Relaxed surfaces of ScYSb2 (R-3m)

Miller indices refer to the conventional cell with roughly a = 4.2 Å, c = 20.8 Å. A slab's termination, or an adsorbate's site, needn't be the most stable one. Unless it was free, the lattice is the bulk crystal's, which may come from another functional.

A (10-14) slab (6 Sb, 3 Sc and 3 Y atoms), relaxed in RPBE:
12
Lattice="4.3199 0 0 0 8.6284 0 0 0 21.5268" pbc="T T F"
Sb 0 4.407 7.55
Sb 0 8.532 7.651
Y 2.16 2.154 7.777
Sc 2.16 6.469 7.88
Sb 2.16 6.561 10.746
Sc 0 0 10.763
Sb 2.16 2.068 10.781
Y 0 4.314 10.763
Sc 2.16 2.16 13.646
Y 2.16 6.475 13.75
Sb 0 0.096 13.876
Sb 0 4.221 13.976

A (10-14) slab with H added as an adsorbate (1 H, 12 Sb, 6 Sc and 6 Y atoms), relaxed in RPBE with the first 16 atoms held:
25
Lattice="-8.6399 0 0 -4.3199 -8.6284 0 0 0 21.5268" pbc="T T F"
Sb -8.64 -4.221 6.3
Sb -4.32 -4.221 6.3
Sb -8.64 -0.096 6.401
Sb -4.32 -0.096 6.401
Y -10.8 -6.475 6.527
Y -6.48 -6.475 6.527
Sc -6.48 -2.16 6.63
Sc -2.16 -2.16 6.63
Sb -10.8 -6.561 9.531
Sb -6.48 -6.561 9.531
Y -8.64 -4.314 9.513
Y -4.32 -4.314 9.513
Sb -6.48 -2.068 9.496
Sb -2.16 -2.068 9.496
Sc -4.32 0 9.513
Sc 0 0 9.513
Sc -10.682 -6.389 12.388
Sc -6.598 -6.389 12.388
Y -6.459 -2.144 12.477
Y -2.181 -2.144 12.477
Sb -4.32 -8.333 12.597
Sb -8.64 -8.525 12.674
Sb -4.32 -4.411 12.736
Sb -8.64 -4.34 12.766
H -8.64 -1.426 13.338

A (10-14) slab with H added as an adsorbate (1 H, 12 Sb, 6 Sc and 6 Y atoms), relaxed in RPBE with the first 16 atoms held:
25
Lattice="-8.6399 0 0 -4.3199 -8.6284 0 0 0 21.5268" pbc="T T F"
Sb -8.64 -4.221 6.3
Sb -4.32 -4.221 6.3
Sb -8.64 -0.096 6.401
Sb -4.32 -0.096 6.401
Y -10.8 -6.475 6.527
Y -6.48 -6.475 6.527
Sc -6.48 -2.16 6.63
Sc -2.16 -2.16 6.63
Sb -10.8 -6.561 9.531
Sb -6.48 -6.561 9.531
Y -8.64 -4.314 9.513
Y -4.32 -4.314 9.513
Sb -6.48 -2.068 9.496
Sb -2.16 -2.068 9.496
Sc -4.32 0 9.513
Sc 0 0 9.513
Sc -10.76 -6.561 12.386
Sc -6.518 -6.461 12.383
Y -6.495 -2.18 12.486
Y -2.118 -2.049 12.489
Sb -8.638 -8.551 12.654
Sb -4.303 -8.515 12.654
Sb -8.705 -4.401 12.738
Sb -4.176 -4.399 12.712
H -6.053 -4.478 13.244

A (10-14) slab with H added as an adsorbate (1 H, 12 Sb, 6 Sc and 6 Y atoms), relaxed in RPBE with the first 16 atoms held:
25
Lattice="-8.6399 0 0 -4.3199 -8.6284 0 0 0 21.5268" pbc="T T F"
Sb -8.64 -4.221 6.3
Sb -4.32 -4.221 6.3
Sb -8.64 -0.096 6.401
Sb -4.32 -0.096 6.401
Y -10.8 -6.475 6.527
Y -6.48 -6.475 6.527
Sc -6.48 -2.16 6.63
Sc -2.16 -2.16 6.63
Sb -10.8 -6.561 9.531
Sb -6.48 -6.561 9.531
Y -8.64 -4.314 9.513
Y -4.32 -4.314 9.513
Sb -6.48 -2.068 9.496
Sb -2.16 -2.068 9.496
Sc -4.32 0 9.513
Sc 0 0 9.513
Sc -10.68 -6.506 12.386
Sc -6.6 -6.506 12.386
Y -6.501 -2.131 12.475
Y -2.139 -2.131 12.475
Sb -4.32 -8.486 12.639
Sb -8.64 -8.566 12.663
Sb -4.32 -4.59 12.75
Sb -8.64 -4.38 12.764
H -4.32 -2.797 13.324

A (10-14) slab with CO added as an adsorbate (1 C, 1 O, 12 Sb, 6 Sc and 6 Y atoms), relaxed in RPBE with the first 16 atoms held:
26
Lattice="-8.6399 0 0 -4.3199 -8.6284 0 0 0 21.5268" pbc="T T F"
Sb -8.64 -4.221 6.3
Sb -4.32 -4.221 6.3
Sb -8.64 -0.096 6.401
Sb -4.32 -0.096 6.401
Y -10.8 -6.475 6.527
Y -6.48 -6.475 6.527
Sc -6.48 -2.16 6.63
Sc -2.16 -2.16 6.63
Sb -10.8 -6.561 9.531
Sb -6.48 -6.561 9.531
Y -8.64 -4.314 9.513
Y -4.32 -4.314 9.513
Sb -6.48 -2.068 9.496
Sb -2.16 -2.068 9.496
Sc -4.32 0 9.513
Sc 0 0 9.513
Sc -10.798 -6.466 12.439
Sc -6.48 -6.468 12.392
Y -6.48 -2.152 12.499
Y -2.16 -2.154 12.499
Sb -8.63 -8.54 12.621
Sb -4.329 -8.539 12.62
Sb -8.629 -4.398 12.725
Sb -4.33 -4.399 12.724
C -10.82 -6.485 14.785
O -10.832 -6.494 15.932

A (10-14) slab with CO added as an adsorbate (1 C, 1 O, 12 Sb, 6 Sc and 6 Y atoms), relaxed in RPBE with the first 16 atoms held:
26
Lattice="-8.6399 0 0 -4.3199 -8.6284 0 0 0 21.5268" pbc="T T F"
Sb -8.64 -4.221 6.3
Sb -4.32 -4.221 6.3
Sb -8.64 -0.096 6.401
Sb -4.32 -0.096 6.401
Y -10.8 -6.475 6.527
Y -6.48 -6.475 6.527
Sc -6.48 -2.16 6.63
Sc -2.16 -2.16 6.63
Sb -10.8 -6.561 9.531
Sb -6.48 -6.561 9.531
Y -8.64 -4.314 9.513
Y -4.32 -4.314 9.513
Sb -6.48 -2.068 9.496
Sb -2.16 -2.068 9.496
Sc -4.32 0 9.513
Sc 0 0 9.513
Sc -10.799 -6.473 12.395
Sc -6.481 -6.473 12.396
Y -6.482 -2.156 12.494
Y -2.155 -2.157 12.541
Sb -8.646 -8.532 12.623
Sb -4.314 -8.53 12.621
Sb -8.633 -4.416 12.724
Sb -4.328 -4.416 12.723
C -2.394 -2.284 15.092
O -2.518 -2.346 16.228
